Relaxed structures from a DFT study of these cases:
- a 2-atom Mo cluster on α-cristobalite SiO2(101) with 4.9 Si-H per nm²
- a single Mo adatom on α-cristobalite SiO2(101) with 4.9 Si-H per nm²
- a 3-atom Mo cluster on α-cristobalite SiO2(101) with 4.9 Si-H per nm²
- a 4-atom Mo cluster on α-cristobalite SiO2(101) with 4.9 Si-H per nm²
- a 5-atom Mo cluster on α-cristobalite SiO2(101) with 4.9 Si-H per nm²
- a 6-atom Mo cluster on α-cristobalite SiO2(101) with 4.9 Si-H per nm²

They can include metastable forms and reference structures, such as a clean host or a free molecule. Learned potentials proposed many of the starting structures, and made any amorphous part.

A slab (H16MoO56Si32, net moment 6 μB), relaxed in r2SCAN+rVV10 with the first 40 atoms held:
105
Lattice="12.8567 0 0 -2.0524 12.6918 0 0 0 26.7" pbc="T T F"
H 7.08 2.814 2
H 3.353 5.987 2
H -0.375 9.16 2
H 8.755 12.333 2
H 1.73 0.184 2.474
H 10.859 3.357 2.474
H 7.132 6.53 2.474
H 3.405 9.703 2.474
O 5.86 1.102 3.332
O 2.133 4.275 3.332
O 11.262 7.448 3.332
O 7.535 10.621 3.332
Si 6.589 2.542 3.355
Si 2.862 5.715 3.355
Si -0.866 8.888 3.355
Si 8.264 12.061 3.355
Si 2.254 0.294 3.843
O 9.267 0.518 3.774
Si 11.383 3.467 3.843
O 5.539 3.691 3.774
Si 7.656 6.64 3.843
O 1.812 6.864 3.774
Si 3.929 9.813 3.843
O 10.941 10.037 3.774
O 0 2.816 3.898
O 9.129 5.989 3.898
O 5.402 9.162 3.898
O 1.675 12.335 3.898
Si 5.232 0.017 4.345
O 2.383 1.84 4.29
Si 1.505 3.19 4.345
O 11.512 5.013 4.29
Si 10.634 6.363 4.345
O 7.785 8.186 4.29
Si 6.907 9.536 4.345
O 4.058 11.359 4.29
O 7.806 2.578 4.414
O 4.078 5.75 4.414
O 0.351 8.923 4.414
O 9.48 12.096 4.414
Si 9.104 1.72 4.843
Si 5.376 4.892 4.846
Si 1.649 8.065 4.846
Si 10.778 11.238 4.846
O 10.408 2.673 4.867
O 6.681 5.846 4.866
O 2.953 9.019 4.866
O -0.774 12.192 4.866
O 5.266 0.644 5.836
O 1.539 3.817 5.835
O 10.666 6.989 5.836
O 6.94 10.162 5.836
O 8.898 1.121 6.326
O 5.175 4.298 6.331
O 1.446 7.472 6.331
O 10.575 10.646 6.332
Si 4.701 0.373 7.322
O 0.219 2.116 7.322
Si 0.973 3.547 7.321
O 9.346 5.293 7.327
Si 10.102 6.722 7.322
O 5.624 8.462 7.329
Si 6.377 9.892 7.322
O 1.898 11.633 7.327
O 3.661 1.537 7.732
O -0.068 4.711 7.73
O 9.064 7.888 7.731
O 5.338 11.058 7.733
Si 9.512 1.284 7.81
Si 5.779 4.456 7.822
Si 2.052 7.628 7.821
Si -1.674 10.803 7.821
O 10.975 0.611 7.9
O 7.245 3.783 7.909
O 3.519 6.958 7.904
O -0.208 10.131 7.904
O 9.659 2.839 8.229
O 5.931 6.01 8.245
O 2.203 9.182 8.245
O -1.522 12.357 8.244
Si 12.485 1.006 8.343
Si 8.754 4.18 8.345
Si 5.027 7.35 8.347
Si 1.301 10.523 8.345
O 5.903 0.405 8.404
O 2.173 3.574 8.404
O 11.303 6.747 8.404
O 7.578 9.925 8.405
O 8.518 0.527 8.837
Si 3.491 2.727 8.826
O 4.788 3.694 8.841
Si -0.237 5.899 8.826
O 1.061 6.866 8.841
Si 8.895 9.077 8.826
O 10.192 10.044 8.843
Si 5.167 12.249 8.823
H 12.519 1.521 9.722
H 8.804 4.681 9.727
H 5.068 7.863 9.724
H 1.342 11.037 9.722
H 3.31 2.181 10.174
H -0.419 5.351 10.174
H 8.712 8.531 10.175
H 4.994 11.711 10.177
Mo 9.859 1.659 11.556

A slab (H16MoO56Si32, net moment 6 μB), relaxed in r2SCAN+rVV10 with the first 40 atoms held:
105
Lattice="12.8567 0 0 -2.0524 12.6918 0 0 0 26.7" pbc="T T F"
H 7.08 2.814 2
H 3.353 5.987 2
H -0.375 9.16 2
H 8.755 12.333 2
H 1.73 0.184 2.474
H 10.859 3.357 2.474
H 7.132 6.53 2.474
H 3.405 9.703 2.474
O 5.86 1.102 3.332
O 2.133 4.275 3.332
O 11.262 7.448 3.332
O 7.535 10.621 3.332
Si 6.589 2.542 3.355
Si 2.862 5.715 3.355
Si -0.866 8.888 3.355
Si 8.264 12.061 3.355
Si 2.254 0.294 3.843
O 9.267 0.518 3.774
Si 11.383 3.467 3.843
O 5.539 3.691 3.774
Si 7.656 6.64 3.843
O 1.812 6.864 3.774
Si 3.929 9.813 3.843
O 10.941 10.037 3.774
O 0 2.816 3.898
O 9.129 5.989 3.898
O 5.402 9.162 3.898
O 1.675 12.335 3.898
Si 5.232 0.017 4.345
O 2.383 1.84 4.29
Si 1.505 3.19 4.345
O 11.512 5.013 4.29
Si 10.634 6.363 4.345
O 7.785 8.186 4.29
Si 6.907 9.536 4.345
O 4.058 11.359 4.29
O 7.806 2.578 4.414
O 4.078 5.75 4.414
O 0.351 8.923 4.414
O 9.48 12.096 4.414
Si 9.104 1.72 4.844
Si 5.376 4.892 4.846
Si 1.649 8.065 4.845
Si 10.778 11.238 4.845
O 10.408 2.673 4.867
O 6.68 5.846 4.866
O 2.953 9.019 4.866
O -0.774 12.192 4.866
O 5.266 0.643 5.835
O 1.538 3.816 5.835
O 10.667 6.989 5.836
O 6.939 10.163 5.835
O 8.898 1.126 6.329
O 5.173 4.298 6.331
O 1.446 7.472 6.331
O 10.575 10.647 6.331
Si 4.704 0.37 7.322
O 0.226 2.108 7.321
Si 0.975 3.541 7.321
O 9.353 5.283 7.324
Si 10.104 6.714 7.321
O 5.628 8.455 7.326
Si 6.379 9.886 7.321
O 1.907 11.628 7.326
O 3.662 1.531 7.735
O -0.068 4.702 7.733
O 9.063 7.876 7.734
O 5.34 11.05 7.737
Si 9.51 1.285 7.815
Si 5.781 4.452 7.821
Si 2.055 7.624 7.82
Si -1.67 10.798 7.819
O 10.975 0.613 7.896
O 7.248 3.781 7.902
O 3.521 6.954 7.901
O -0.203 10.131 7.897
O 9.658 2.835 8.247
O 5.931 6.005 8.246
O 2.204 9.177 8.247
Si 12.485 1.003 8.346
Si 8.755 4.177 8.346
Si 5.029 7.346 8.345
Si 1.306 10.52 8.345
O -1.527 12.35 8.251
O 5.909 0.403 8.401
O 2.177 3.571 8.403
O 11.307 6.744 8.401
O 7.585 9.918 8.399
O 8.524 0.515 8.839
Si 3.493 2.723 8.826
O 4.791 3.689 8.84
Si -0.234 5.894 8.825
O 1.064 6.859 8.838
Si 8.898 9.065 8.829
O 10.201 10.027 8.838
Si 5.169 12.242 8.825
H 12.521 1.524 9.722
H 8.795 4.692 9.722
H 5.069 7.862 9.722
H 1.343 11.035 9.722
H 3.312 2.18 10.176
H -0.416 5.352 10.175
H 8.713 8.523 10.179
H 4.993 11.704 10.179
Mo 8.456 11.965 11.176

A slab (H16MoO56Si32, net moment 6 μB), relaxed in r2SCAN+rVV10 with the first 40 atoms held:
105
Lattice="12.8567 0 0 -2.0524 12.6918 0 0 0 26.7" pbc="T T F"
H 7.08 2.814 2
H 3.353 5.987 2
H -0.375 9.16 2
H 8.755 12.333 2
H 1.73 0.184 2.474
H 10.859 3.357 2.474
H 7.132 6.53 2.474
H 3.405 9.703 2.474
O 5.86 1.102 3.332
O 2.133 4.275 3.332
O 11.262 7.448 3.332
O 7.535 10.621 3.332
Si 6.589 2.542 3.355
Si 2.862 5.715 3.355
Si -0.866 8.888 3.355
Si 8.264 12.061 3.355
Si 2.254 0.294 3.843
O 9.267 0.518 3.774
Si 11.383 3.467 3.843
O 5.539 3.691 3.774
Si 7.656 6.64 3.843
O 1.812 6.864 3.774
Si 3.929 9.813 3.843
O 10.941 10.037 3.774
O 0 2.816 3.898
O 9.129 5.989 3.898
O 5.402 9.162 3.898
O 1.675 12.335 3.898
Si 5.232 0.017 4.345
O 2.383 1.84 4.29
Si 1.505 3.19 4.345
O 11.512 5.013 4.29
Si 10.634 6.363 4.345
O 7.785 8.186 4.29
Si 6.907 9.536 4.345
O 4.058 11.359 4.29
O 7.806 2.578 4.414
O 4.078 5.75 4.414
O 0.351 8.923 4.414
O 9.48 12.096 4.414
Si 9.104 1.719 4.845
Si 5.376 4.892 4.845
Si 1.649 8.066 4.844
Si 10.778 11.238 4.845
O 10.407 2.674 4.865
O 6.68 5.846 4.865
O 2.953 9.019 4.865
O -0.774 12.193 4.864
O 5.262 0.643 5.835
O 1.536 3.819 5.835
O 10.665 6.991 5.835
O 6.94 10.163 5.835
O 8.901 1.125 6.33
O 5.172 4.299 6.329
O 1.442 7.474 6.329
O 10.577 10.645 6.33
Si 4.702 0.37 7.323
O 0.229 2.112 7.325
Si 0.978 3.543 7.322
O 9.363 5.285 7.329
Si 10.108 6.718 7.323
O 5.627 8.456 7.318
Si 6.377 9.888 7.32
O 1.899 11.631 7.327
O 3.662 1.533 7.737
O -0.062 4.704 7.739
O 9.066 7.877 7.737
O 5.335 11.049 7.734
Si 9.51 1.279 7.819
Si 5.785 4.451 7.816
Si 2.055 7.631 7.815
Si -1.674 10.8 7.82
O 10.978 0.612 7.897
O 7.253 3.787 7.89
O 3.522 6.96 7.887
O -0.207 10.13 7.903
O 9.658 2.832 8.245
O 5.928 6.005 8.245
O 2.203 9.181 8.245
O -1.524 12.353 8.245
Si 12.486 1.004 8.344
Si 8.76 4.175 8.344
Si 5.03 7.348 8.34
Si 1.301 10.523 8.346
O 5.909 0.401 8.398
O 2.187 3.577 8.396
O 11.317 6.753 8.396
O 7.578 9.915 8.401
O 8.522 0.512 8.836
Si 3.497 2.723 8.83
O 4.801 3.682 8.836
Si -0.233 5.898 8.827
O 1.07 6.861 8.837
Si 8.895 9.07 8.827
O 10.19 10.038 8.837
Si 5.169 12.242 8.824
H 12.522 1.518 9.721
H 8.79 4.686 9.722
H 5.067 7.867 9.717
H 1.34 11.033 9.724
H 3.312 2.184 10.181
H -0.413 5.365 10.182
H 8.714 8.531 10.178
H 4.986 11.702 10.174
Mo 3.129 5.71 11.226

A slab (H16MoO56Si32, net moment 4 μB), relaxed in r2SCAN+rVV10 with the first 40 atoms held:
105
Lattice="12.8567 0 0 -2.0524 12.6918 0 0 0 26.7" pbc="T T F"
H 7.08 2.814 2
H 3.353 5.987 2
H -0.375 9.16 2
H 8.755 12.333 2
H 1.73 0.184 2.474
H 10.859 3.357 2.474
H 7.132 6.53 2.474
H 3.405 9.703 2.474
O 5.86 1.102 3.332
O 2.133 4.275 3.332
O 11.262 7.448 3.332
O 7.535 10.621 3.332
Si 6.589 2.542 3.355
Si 2.862 5.715 3.355
Si -0.866 8.888 3.355
Si 8.264 12.061 3.355
Si 2.254 0.294 3.843
O 9.267 0.518 3.774
Si 11.383 3.467 3.843
O 5.539 3.691 3.774
Si 7.656 6.64 3.843
O 1.812 6.864 3.774
Si 3.929 9.813 3.843
O 10.941 10.037 3.774
O 0 2.816 3.898
O 9.129 5.989 3.898
O 5.402 9.162 3.898
O 1.675 12.335 3.898
Si 5.232 0.017 4.345
O 2.383 1.84 4.29
Si 1.505 3.19 4.345
O 11.512 5.013 4.29
Si 10.634 6.363 4.345
O 7.785 8.186 4.29
Si 6.907 9.536 4.345
O 4.058 11.359 4.29
O 7.806 2.578 4.414
O 4.078 5.75 4.414
O 0.351 8.923 4.414
O 9.48 12.096 4.414
Si 9.104 1.719 4.846
Si 1.644 8.07 4.836
Si 10.78 11.236 4.846
O 10.409 2.671 4.867
Si 5.377 4.895 4.856
O 6.685 5.842 4.861
O 2.954 9.016 4.869
O -0.773 12.192 4.866
O 5.26 0.617 5.847
O 1.543 3.81 5.838
O 10.673 6.978 5.839
O 6.958 10.178 5.827
O 8.902 1.117 6.33
O 1.355 7.526 6.327
O 10.61 10.621 6.33
O 5.186 4.331 6.354
O 5.799 8.296 7.219
Si 4.754 0.271 7.336
O 0.317 2.002 7.281
Si 1.023 3.455 7.322
O 9.501 5.182 7.347
Si 10.183 6.647 7.34
Si 6.447 9.769 7.304
O 2.018 11.489 7.323
O 3.57 6.894 7.562
Si 2.102 7.51 7.749
O 11.019 0.58 7.845
Si 9.533 1.211 7.815
O 3.679 1.369 7.819
O -0.052 4.561 7.798
O 9.111 7.752 7.814
Si -1.63 10.727 7.819
O 5.343 10.863 7.787
O 7.28 3.842 7.885
Si 5.786 4.46 7.856
O -0.146 10.068 7.884
Si 12.526 0.937 8.318
O 9.62 2.741 8.32
Si 4.976 7.369 8.324
Si 1.358 10.426 8.345
O -1.499 12.271 8.28
O 5.985 0.296 8.383
O 2.244 3.481 8.378
Si 8.795 4.137 8.366
O 5.843 5.976 8.403
O 11.435 6.71 8.365
O 2.252 9.044 8.366
O 7.669 9.858 8.359
O 8.596 0.347 8.809
Si 3.54 2.626 8.845
O 4.854 3.557 8.821
Si -0.161 5.807 8.833
O 1.2 6.688 8.802
O 10.271 9.923 8.832
Si 5.225 12.113 8.817
Si 8.944 8.989 8.853
H 12.546 1.486 9.682
H 8.835 4.669 9.736
H 1.412 10.953 9.723
Mo 4.096 8.918 10.102
H 3.338 2.141 10.214
H -0.363 5.338 10.207
H 8.743 8.514 10.222
H 5.012 11.604 10.188
H 5.376 8.718 11.235

A slab (H16MoO56Si32, net moment 6 μB), relaxed in PBEsol with the first 40 atoms held:
105
Lattice="12.8567 0 0 -2.0524 12.6918 0 0 0 26.7" pbc="T T F"
H 7.08 2.814 2
H 3.353 5.987 2
H -0.375 9.16 2
H 8.755 12.333 2
H 1.73 0.184 2.474
H 10.859 3.357 2.474
H 7.132 6.53 2.474
H 3.405 9.703 2.474
O 5.86 1.102 3.332
O 2.133 4.275 3.332
O 11.262 7.448 3.332
O 7.535 10.621 3.332
Si 6.589 2.542 3.355
Si 2.862 5.715 3.355
Si -0.866 8.888 3.355
Si 8.264 12.061 3.355
Si 2.254 0.294 3.843
O 9.267 0.518 3.774
Si 11.383 3.467 3.843
O 5.539 3.691 3.774
Si 7.656 6.64 3.843
O 1.812 6.864 3.774
Si 3.929 9.813 3.843
O 10.941 10.037 3.774
O 0 2.816 3.898
O 9.129 5.989 3.898
O 5.402 9.162 3.898
O 1.675 12.335 3.898
Si 5.232 0.017 4.345
O 2.383 1.84 4.29
Si 1.505 3.19 4.345
O 11.512 5.013 4.29
Si 10.634 6.363 4.345
O 7.785 8.186 4.29
Si 6.907 9.536 4.345
O 4.058 11.359 4.29
O 7.806 2.578 4.414
O 4.078 5.75 4.414
O 0.351 8.923 4.414
O 9.48 12.096 4.414
Si 9.106 1.719 4.856
O 10.415 2.674 4.882
Si 5.379 4.892 4.858
O 6.687 5.848 4.881
Si 1.652 8.065 4.858
O 2.96 9.021 4.881
Si 10.781 11.238 4.858
O -0.767 12.194 4.882
O 5.269 0.635 5.849
O 10.665 6.982 5.849
O 6.939 10.154 5.848
O 1.537 3.802 5.851
O 8.893 1.135 6.353
O 5.172 4.307 6.355
O 1.445 7.479 6.354
O 10.575 10.653 6.354
Si 4.701 0.359 7.341
Si 0.967 3.526 7.343
O 9.335 5.274 7.339
Si 10.096 6.707 7.341
O 5.612 8.443 7.341
Si 6.37 9.876 7.339
O 1.895 11.615 7.343
O 0.209 2.092 7.35
O 3.653 1.526 7.747
O -0.079 4.697 7.746
O 5.327 11.046 7.749
O 9.052 7.876 7.752
O 10.964 0.596 7.931
Si 9.5 1.288 7.851
O 7.236 3.768 7.948
Si 5.771 4.454 7.857
O 3.51 6.939 7.947
Si 2.045 7.625 7.857
O -0.21 10.116 7.94
Si -1.676 10.798 7.854
O 9.659 2.837 8.305
O 5.932 6.005 8.309
O 2.207 9.175 8.31
O -1.523 12.348 8.312
O 5.895 0.394 8.441
Si 12.472 0.999 8.401
O 2.161 3.561 8.442
Si 8.746 4.182 8.391
O 11.29 6.736 8.44
Si 5.02 7.35 8.392
O 7.567 9.911 8.436
Si 1.299 10.523 8.392
O 8.511 0.517 8.881
Si 3.484 2.707 8.859
O 4.778 3.688 8.882
Si -0.245 5.879 8.857
O 1.051 6.858 8.88
Si 8.887 9.056 8.867
O 10.194 10.023 8.88
Si 5.161 12.226 8.86
H 12.502 1.528 9.788
H 8.791 4.714 9.773
H 5.063 7.884 9.774
H 1.339 11.055 9.774
H 3.307 2.154 10.219
H -0.423 5.328 10.217
H 8.707 8.506 10.228
H 4.993 11.678 10.225
Mo 8.473 11.925 11.141

A slab (H16MoO56Si32, net moment 6 μB), relaxed in rev-vdW-DF2 with the first 40 atoms held:
105
Lattice="12.8567 0 0 -2.0524 12.6918 0 0 0 26.7" pbc="T T F"
H 7.08 2.814 2
H 3.353 5.987 2
H -0.375 9.16 2
H 8.755 12.333 2
H 1.73 0.184 2.474
H 10.859 3.357 2.474
H 7.132 6.53 2.474
H 3.405 9.703 2.474
O 5.86 1.102 3.332
O 2.133 4.275 3.332
O 11.262 7.448 3.332
O 7.535 10.621 3.332
Si 6.589 2.542 3.355
Si 2.862 5.715 3.355
Si -0.866 8.888 3.355
Si 8.264 12.061 3.355
Si 2.254 0.294 3.843
O 9.267 0.518 3.774
Si 11.383 3.467 3.843
O 5.539 3.691 3.774
Si 7.656 6.64 3.843
O 1.812 6.864 3.774
Si 3.929 9.813 3.843
O 10.941 10.037 3.774
O 0 2.816 3.898
O 9.129 5.989 3.898
O 5.402 9.162 3.898
O 1.675 12.335 3.898
Si 5.232 0.017 4.345
O 2.383 1.84 4.29
Si 1.505 3.19 4.345
O 11.512 5.013 4.29
Si 10.634 6.363 4.345
O 7.785 8.186 4.29
Si 6.907 9.536 4.345
O 4.058 11.359 4.29
O 7.806 2.578 4.414
O 4.078 5.75 4.414
O 0.351 8.923 4.414
O 9.48 12.096 4.414
Si 9.105 1.716 4.863
O 10.416 2.673 4.893
Si 5.377 4.888 4.865
O 6.688 5.847 4.892
Si 1.65 8.061 4.865
O 2.961 9.02 4.892
Si 10.779 11.234 4.864
O -0.766 12.193 4.893
O 5.268 0.647 5.848
O 1.539 3.82 5.848
O 10.669 6.992 5.848
O 6.941 10.167 5.848
O 8.885 1.113 6.355
O 5.161 4.285 6.356
O 1.434 7.459 6.356
O 10.562 10.634 6.357
Si 4.684 0.362 7.336
O 0.209 2.085 7.322
Si 0.955 3.531 7.335
O 9.337 5.26 7.324
Si 10.084 6.705 7.335
O 5.612 8.432 7.326
Si 6.359 9.877 7.335
O 1.89 11.605 7.327
O 3.622 1.521 7.744
O -0.107 4.692 7.742
O 9.023 7.866 7.743
O 5.3 11.04 7.746
O 10.97 0.566 7.933
Si 9.504 1.263 7.852
O 7.242 3.733 7.94
Si 5.775 4.429 7.857
O 3.515 6.907 7.938
Si 2.049 7.602 7.857
O -0.208 10.084 7.934
Si -1.676 10.776 7.856
O 9.677 2.818 8.297
O 5.95 5.988 8.296
O 2.224 9.16 8.297
O -1.508 12.333 8.301
O 5.876 0.401 8.446
Si 12.484 0.988 8.381
O 2.143 3.569 8.448
Si 8.754 4.162 8.381
O 11.274 6.742 8.447
Si 5.028 7.331 8.38
O 7.551 9.917 8.444
Si 1.304 10.505 8.38
O 8.508 0.498 8.886
Si 3.465 2.704 8.864
O 4.774 3.672 8.887
Si -0.262 5.875 8.863
O 1.048 6.843 8.886
Si 8.869 9.046 8.866
O 10.184 10.01 8.885
Si 5.14 12.223 8.863
H 12.522 1.531 9.757
H 8.796 4.699 9.757
H 5.07 7.869 9.757
H 1.343 11.042 9.757
H 3.282 2.145 10.216
H -0.446 5.317 10.214
H 8.684 8.489 10.218
H 4.964 11.669 10.219
Mo 8.441 11.951 11.213

A slab (H16Mo2O56Si32), relaxed in r2SCAN+rVV10 with the first 40 atoms held:
106
Lattice="12.8567 0 0 -2.0524 12.6918 0 0 0 26.7" pbc="T T F"
H 7.08 2.814 2
H 3.353 5.987 2
H -0.375 9.16 2
H 8.755 12.333 2
H 1.73 0.184 2.474
H 10.859 3.357 2.474
H 7.132 6.53 2.474
H 3.405 9.703 2.474
O 5.86 1.102 3.332
O 2.133 4.275 3.332
O 11.262 7.448 3.332
O 7.535 10.621 3.332
Si 6.589 2.542 3.355
Si 2.862 5.715 3.355
Si -0.866 8.888 3.355
Si 8.264 12.061 3.355
Si 2.254 0.294 3.843
O 9.267 0.518 3.774
Si 11.383 3.467 3.843
O 5.539 3.691 3.774
Si 7.656 6.64 3.843
O 1.812 6.864 3.774
Si 3.929 9.813 3.843
O 10.941 10.037 3.774
O 0 2.816 3.898
O 9.129 5.989 3.898
O 5.402 9.162 3.898
O 1.675 12.335 3.898
Si 5.232 0.017 4.345
O 2.383 1.84 4.29
Si 1.505 3.19 4.345
O 11.512 5.013 4.29
Si 10.634 6.363 4.345
O 7.785 8.186 4.29
Si 6.907 9.536 4.345
O 4.058 11.359 4.29
O 7.806 2.578 4.414
O 4.078 5.75 4.414
O 0.351 8.923 4.414
O 9.48 12.096 4.414
Si 9.102 1.72 4.843
Si 5.376 4.892 4.845
Si 1.649 8.065 4.845
Si 10.778 11.238 4.846
O 10.408 2.671 4.866
O 6.68 5.846 4.863
O 2.953 9.02 4.864
O -0.773 12.191 4.863
O 5.263 0.644 5.835
O 1.546 3.827 5.83
O 10.662 6.987 5.836
O 6.945 10.162 5.833
O 8.89 1.131 6.334
O 5.176 4.298 6.33
O 1.448 7.473 6.33
O 10.578 10.651 6.333
Si 4.714 0.371 7.325
O 0.261 2.093 7.293
Si 0.987 3.536 7.314
O 9.361 5.279 7.33
Si 10.111 6.712 7.327
O 5.635 8.451 7.321
Si 6.393 9.875 7.319
O 1.935 11.623 7.347
O 3.673 1.524 7.75
O -0.064 4.685 7.736
O 5.351 11.044 7.724
Si 9.536 1.289 7.804
Si 5.784 4.451 7.82
Si 2.058 7.616 7.819
O 9.072 7.871 7.75
Si -1.664 10.798 7.821
O 11.001 0.633 7.853
O 7.252 3.782 7.897
O 3.528 6.955 7.889
O -0.193 10.138 7.883
O 5.933 6.003 8.245
Si 12.506 1.01 8.335
O 9.652 2.83 8.261
Si 5.033 7.345 8.342
O 2.203 9.167 8.254
O -1.521 12.347 8.258
O 5.944 0.419 8.38
O 2.191 3.571 8.392
Si 8.755 4.178 8.351
O 11.322 6.735 8.395
O 7.596 9.912 8.391
Si 1.311 10.514 8.352
O 8.562 0.492 8.846
Si 3.499 2.724 8.833
O 4.798 3.685 8.839
Si -0.227 5.879 8.826
O 1.074 6.84 8.832
Si 8.906 9.067 8.84
O 10.215 10.016 8.836
Si 5.18 12.234 8.801
H 12.545 1.561 9.695
H 8.788 4.69 9.728
H 5.068 7.863 9.717
H 1.336 11.022 9.731
H 3.312 2.19 10.185
H -0.41 5.341 10.177
H 8.72 8.531 10.191
H 5.017 11.715 10.169
Mo 9.453 0.134 11.309
Mo 9.134 11.901 11.736

A slab (H16Mo2O56Si32), relaxed in r2SCAN+rVV10 with the first 40 atoms held:
106
Lattice="12.8567 0 0 -2.0524 12.6918 0 0 0 26.7" pbc="T T F"
H 7.08 2.814 2
H 3.353 5.987 2
H -0.375 9.16 2
H 8.755 12.333 2
H 1.73 0.184 2.474
H 10.859 3.357 2.474
H 7.132 6.53 2.474
H 3.405 9.703 2.474
O 5.86 1.102 3.332
O 2.133 4.275 3.332
O 11.262 7.448 3.332
O 7.535 10.621 3.332
Si 6.589 2.542 3.355
Si 2.862 5.715 3.355
Si -0.866 8.888 3.355
Si 8.264 12.061 3.355
Si 2.254 0.294 3.843
O 9.267 0.518 3.774
Si 11.383 3.467 3.843
O 5.539 3.691 3.774
Si 7.656 6.64 3.843
O 1.812 6.864 3.774
Si 3.929 9.813 3.843
O 10.941 10.037 3.774
O 0 2.816 3.898
O 9.129 5.989 3.898
O 5.402 9.162 3.898
O 1.675 12.335 3.898
Si 5.232 0.017 4.345
O 2.383 1.84 4.29
Si 1.505 3.19 4.345
O 11.512 5.013 4.29
Si 10.634 6.363 4.345
O 7.785 8.186 4.29
Si 6.907 9.536 4.345
O 4.058 11.359 4.29
O 7.806 2.578 4.414
O 4.078 5.75 4.414
O 0.351 8.923 4.414
O 9.48 12.096 4.414
Si 9.104 1.719 4.844
Si 5.376 4.893 4.846
Si 1.649 8.065 4.845
Si 10.778 11.238 4.845
O 10.407 2.673 4.866
O 6.68 5.846 4.864
O 2.953 9.02 4.864
O -0.773 12.191 4.864
O 5.257 0.647 5.833
O 1.545 3.829 5.829
O 10.659 6.987 5.837
O 6.942 10.162 5.835
O 8.907 1.117 6.331
O 5.174 4.3 6.331
O 1.446 7.474 6.331
O 10.575 10.647 6.331
Si 4.697 0.382 7.321
O 0.218 2.121 7.282
Si 0.967 3.553 7.309
O 9.325 5.307 7.337
Si 10.094 6.728 7.325
O 5.626 8.459 7.328
Si 6.377 9.887 7.319
O 1.911 11.636 7.346
O 3.658 1.541 7.736
O -0.074 4.715 7.718
O 9.07 7.908 7.73
O 5.327 11.053 7.715
Si 9.529 1.297 7.81
Si 5.771 4.457 7.826
Si 2.048 7.628 7.823
Si -1.672 10.814 7.819
O 10.99 0.628 7.922
O 7.235 3.784 7.917
O 3.516 6.962 7.903
O -0.208 10.139 7.901
O 9.646 2.848 8.219
O 5.923 6.011 8.247
O 2.196 9.181 8.249
O -1.51 12.368 8.228
Si 12.512 1.026 8.338
Si 5.024 7.352 8.349
O 5.922 0.431 8.381
O 2.16 3.571 8.398
Si 8.742 4.187 8.355
O 11.3 6.749 8.401
O 7.574 9.935 8.404
Si 1.299 10.524 8.355
O 8.547 0.491 8.837
Si 3.478 2.731 8.83
O 4.771 3.702 8.839
Si -0.243 5.896 8.822
O 1.056 6.862 8.836
Si 8.896 9.091 8.83
O 10.187 10.066 8.841
Si 5.158 12.243 8.797
H 12.59 1.561 9.702
H 8.794 4.683 9.737
H 5.063 7.87 9.724
H 1.334 11.032 9.734
H 3.297 2.187 10.178
H -0.422 5.344 10.167
H 8.714 8.546 10.178
H 4.994 11.716 10.16
Mo 9.658 0.113 11.15
Mo 10.057 1.739 12.261

A slab (H16Mo2O56Si32), relaxed in r2SCAN+rVV10 with the first 40 atoms held:
106
Lattice="12.8567 0 0 -2.0524 12.6918 0 0 0 26.7" pbc="T T F"
H 7.08 2.814 2
H 3.353 5.987 2
H -0.375 9.16 2
H 8.755 12.333 2
H 1.73 0.184 2.474
H 10.859 3.357 2.474
H 7.132 6.53 2.474
H 3.405 9.703 2.474
O 5.86 1.102 3.332
O 2.133 4.275 3.332
O 11.262 7.448 3.332
O 7.535 10.621 3.332
Si 6.589 2.542 3.355
Si 2.862 5.715 3.355
Si -0.866 8.888 3.355
Si 8.264 12.061 3.355
Si 2.254 0.294 3.843
O 9.267 0.518 3.774
Si 11.383 3.467 3.843
O 5.539 3.691 3.774
Si 7.656 6.64 3.843
O 1.812 6.864 3.774
Si 3.929 9.813 3.843
O 10.941 10.037 3.774
O 0 2.816 3.898
O 9.129 5.989 3.898
O 5.402 9.162 3.898
O 1.675 12.335 3.898
Si 5.232 0.017 4.345
O 2.383 1.84 4.29
Si 1.505 3.19 4.345
O 11.512 5.013 4.29
Si 10.634 6.363 4.345
O 7.785 8.186 4.29
Si 6.907 9.536 4.345
O 4.058 11.359 4.29
O 7.806 2.578 4.414
O 4.078 5.75 4.414
O 0.351 8.923 4.414
O 9.48 12.096 4.414
Si 9.104 1.719 4.844
Si 5.377 4.895 4.844
Si 1.649 8.065 4.845
Si 10.779 11.238 4.845
O 10.407 2.674 4.865
O 6.682 5.846 4.865
O 2.954 9.018 4.865
O -0.774 12.192 4.864
O 5.262 0.641 5.836
O 1.537 3.812 5.837
O 10.669 6.991 5.835
O 6.939 10.157 5.838
O 8.898 1.12 6.327
O 5.171 4.322 6.337
O 1.44 7.465 6.326
O 10.577 10.64 6.327
Si 4.704 0.342 7.321
O 0.229 2.082 7.306
Si 0.974 3.517 7.32
O 9.369 5.258 7.294
Si 10.113 6.696 7.319
O 5.647 8.418 7.302
Si 6.38 9.862 7.321
O 1.919 11.594 7.309
O 3.649 1.486 7.746
O -0.072 4.671 7.741
O 5.329 11.008 7.749
Si 9.508 1.251 7.817
Si 5.773 4.433 7.83
Si 2.049 7.603 7.816
O 9.061 7.841 7.751
Si -1.668 10.783 7.816
O 10.978 0.591 7.888
O 7.25 3.783 7.884
O 3.52 6.933 7.877
O -0.201 10.116 7.888
O 9.65 2.806 8.249
Si 12.485 0.985 8.337
Si 8.765 4.154 8.312
O 5.921 5.987 8.303
Si 5.014 7.346 8.338
O 2.2 9.151 8.255
Si 1.308 10.5 8.338
O -1.525 12.333 8.253
O 5.912 0.374 8.394
O 2.175 3.539 8.399
O 11.311 6.716 8.401
O 7.583 9.887 8.4
O 8.523 0.477 8.829
Si 3.485 2.685 8.831
O 4.786 3.644 8.82
Si -0.233 5.865 8.832
O 1.068 6.827 8.83
Si 8.902 9.048 8.829
O 10.202 10.007 8.828
Si 5.167 12.211 8.831
H 12.518 1.512 9.708
H 8.808 4.704 9.697
H 5.05 7.889 9.706
H 1.343 11.026 9.71
H 3.307 2.156 10.185
H -0.414 5.332 10.184
H 8.719 8.511 10.187
H 4.984 11.683 10.184
Mo 7.252 6.066 10.775
Mo 6.453 5.173 12.398
